Relaxed crystal structures

Ba3Zn2(BO3)3F (Pnma), relaxed in HSE06:
{"group": "Pnma", "cell": {"a": 8.654, "b": 17.341, "c": 6.969}, "sites": [["Ba", "4c", 0.2058, 0.25, 0.1337], ["Ba", "8d", 0.0614, 0.1167, 0.6471], ["Zn", "8d", 0.0767, 0.5861, 0.9044], ["B", "4c", 0.2937, 0.25, 0.567], ["B", "8d", 0.2325, 0.0418, 0.099], ["O", "4c", 0.2332, 0.25, 0.7473], ["O", "8d", 0.1142, 0.555, 0.6433], ["O", "8d", 0.1411, 0.1017, 0.0358], ["O", "8d", 0.1817, 0.6823, 0.9671], ["O", "8d", 0.1747, 0.5314, 0.1186], ["F", "4c", -0.0016, 0.25, 0.431]]}

Ba8ZnB6N12 (Fd-3m), relaxed in HSE06:
{"group": "Fd-3m", "origin": 1, "cell": {"a": 15.666}, "sites": [["Zn", "8a", 0, 0, 0], ["Ba", "16c", 0.125, 0.125, 0.125], ["Ba", "16d", 0.625, 0.625, 0.625], ["Ba", "32e", 0.3793, 0.3793, 0.3793], ["N", "48f", 0.1468, 0, 0], ["B", "48f", 0.2323, 0, 0], ["N", "48f", 0.3179, 0, 0]]}

KBa3CaB3N6 (R-3m), relaxed in HSE06:
{"group": "R-3m", "cell": {"a": 11.131, "c": 6.794}, "sites": [["Ca", "3a", 0, 0, 0], ["K", "3b", 0, 0, 0.5], ["Ba", "9d", 0.5, 0, 0.5], ["B", "9e", 0.5, 0, 0], ["N", "18h", 0.1116, -0.1116, 0.2106]]}

NaBa3CaB3N6 (R-3m), relaxed in HSE06:
{"group": "R-3m", "cell": {"a": 11.132, "c": 6.547}, "sites": [["Ca", "3a", 0, 0, 0], ["Na", "3b", 0, 0, 0.5], ["Ba", "9d", 0.5, 0, 0.5], ["B", "9e", 0.5, 0, 0], ["N", "18h", 0.1082, -0.1082, 0.2206]]}

Na2Ba2YB3N6 (Fmmm), relaxed in HSE06:
{"group": "Fmmm", "cell": {"a": 11.108, "b": 10.063, "c": 7.647}, "sites": [["Y", "4a", 0, 0, 0], ["Ba", "8d", 0.25, 0, 0.25], ["Na", "8c", 0, 0.25, 0.25], ["B", "4b", 0, 0, 0.5], ["B", "8e", 0.25, 0.25, 0], ["N", "8i", 0, 0, 0.3229], ["N", "16o", 0.1548, 0.1676, 0]]}

NaBa2SrCaB3N6 (C2/m), relaxed in HSE06:
{"group": "C2/m", "cell": {"a": 7.705, "b": 11.151, "c": 6.541, "beta": 126.43}, "sites": [["Ca", "2a", 0, 0, 0], ["Sr", "2c", 0, 0, 0.5], ["Na", "2d", 0, 0.5, 0.5], ["Ba", "4e", 0.25, 0.25, 0], ["B", "2b", 0, 0.5, 0], ["B", "4f", 0.25, 0.25, 0.5], ["N", "4i", 0.3197, 0, -0.0115], ["N", "8j", 0.1625, 0.1571, 0.3376]]}

Ba2CaB2N4 (R-3m), relaxed in HSE06:
{"group": "R-3m", "cell": {"a": 11.126, "c": 12.856}, "sites": [["Ca", "3a", 0, 0, 0], ["Ca", "6c", 0, 0, 0.2615], ["Ba", "18h", 0.1748, -0.1748, 0.0861], ["B", "9d", 0.5, 0, 0.5], ["B", "9e", 0.5, 0, 0], ["N", "18h", -0.1057, 0.1057, 0.1154], ["N", "18h", -0.1028, 0.1028, 0.6271]]}

Na2Ba3Sr3Ca2B6N12 (R-3m), relaxed in HSE06:
{"group": "R-3m", "cell": {"a": 10.92, "c": 13.035}, "sites": [["Na", "3a", 0, 0, 0], ["Na", "3b", 0, 0, 0.5], ["Ba", "9e", 0.5, 0, 0], ["Sr", "9d", 0.5, 0, 0.5], ["Ca", "6c", 0, 0, 0.2443], ["B", "18h", -0.1689, 0.1689, 0.4117], ["N", "18h", -0.111, 0.111, 0.3519], ["N", "18h", 0.1069, -0.1069, 0.1388]]}

Na2Ba3Ca5B6N12 (R-3m), relaxed in HSE06:
{"group": "R-3m", "cell": {"a": 10.776, "c": 12.952}, "sites": [["Na", "3a", 0, 0, 0], ["Na", "3b", 0, 0, 0.5], ["Ba", "9e", 0.5, 0, 0], ["Ca", "9d", 0.5, 0, 0.5], ["Ca", "6c", 0, 0, 0.2392], ["B", "18h", -0.1705, 0.1705, 0.4058], ["N", "18h", -0.1136, 0.1136, 0.3423], ["N", "18h", 0.1068, -0.1068, 0.1369]]}

Na2Ba3Sr3Ca2B6N12 (R-3m), relaxed in HSE06:
{"group": "R-3m", "cell": {"a": 10.922, "c": 12.689}, "sites": [["Ca", "3a", 0, 0, 0], ["Ca", "3b", 0, 0, 0.5], ["Ba", "9e", 0.5, 0, 0], ["Sr", "9d", 0.5, 0, 0.5], ["Na", "6c", 0, 0, 0.2473], ["B", "18h", -0.168, 0.168, 0.4139], ["N", "18h", -0.1054, 0.1054, 0.3648], ["N", "18h", 0.1031, -0.1031, 0.1305]]}

Na2Ba3Sr3Ca2B6N12 (P-1), relaxed in HSE06:
{"group": "P-1", "cell": {"a": 7.576, "b": 7.577, "c": 7.581, "alpha": 89.52, "beta": 94.25, "gamma": 92.22}, "sites": [["Ca", "1a", 0, 0, 0], ["Ca", "1h", 0.5, 0.5, 0.5], ["Ba", "1g", 0, 0.5, 0.5], ["Ba", "1d", 0.5, 0, 0], ["Ba", "1e", 0.5, 0.5, 0], ["Sr", "1f", 0.5, 0, 0.5], ["Sr", "1c", 0, 0.5, 0], ["Sr", "1b", 0, 0, 0.5], ["Na", "2i", 0.2465, 0.2471, 0.2534], ["B", "2i", 0.7484, 0.2465, 0.2553], ["B", "2i", 0.2464, 0.7493, 0.2543], ["B", "2i", 0.2443, 0.245, 0.752], ["N", "2i", 0.5766, 0.2618, 0.2795], ["N", "2i", 0.9199, 0.2322, 0.2296], ["N", "2i", 0.2595, 0.5735, 0.2561], ["N", "2i", 0.2334, 0.9248, 0.2523], ["N", "2i", 0.2688, 0.2468, 0.5792], ["N", "2i", 0.2216, 0.2444, 0.9254]]}

Na2Ba3Sr3Ca2B6N12 (P-1), relaxed in HSE06:
{"group": "P-1", "cell": {"a": 7.625, "b": 7.662, "c": 7.644, "alpha": 89.33, "beta": 92.64, "gamma": 91.08}, "sites": [["Na", "1a", 0, 0, 0], ["Na", "1h", 0.5, 0.5, 0.5], ["Ba", "1g", 0, 0.5, 0.5], ["Ba", "1d", 0.5, 0, 0], ["Ba", "1e", 0.5, 0.5, 0], ["Sr", "1f", 0.5, 0, 0.5], ["Sr", "1c", 0, 0.5, 0], ["Sr", "1b", 0, 0, 0.5], ["Ca", "2i", 0.2458, 0.246, 0.2527], ["B", "2i", 0.748, 0.2457, 0.2552], ["B", "2i", 0.2458, 0.7492, 0.2538], ["B", "2i", 0.2422, 0.243, 0.7525], ["N", "2i", 0.5722, 0.2444, 0.2615], ["N", "2i", 0.9234, 0.2479, 0.2475], ["N", "2i", 0.2447, 0.5741, 0.2431], ["N", "2i", 0.2472, 0.9242, 0.2642], ["N", "2i", 0.2504, 0.2324, 0.5779], ["N", "2i", 0.2357, 0.2547, 0.9273]]}
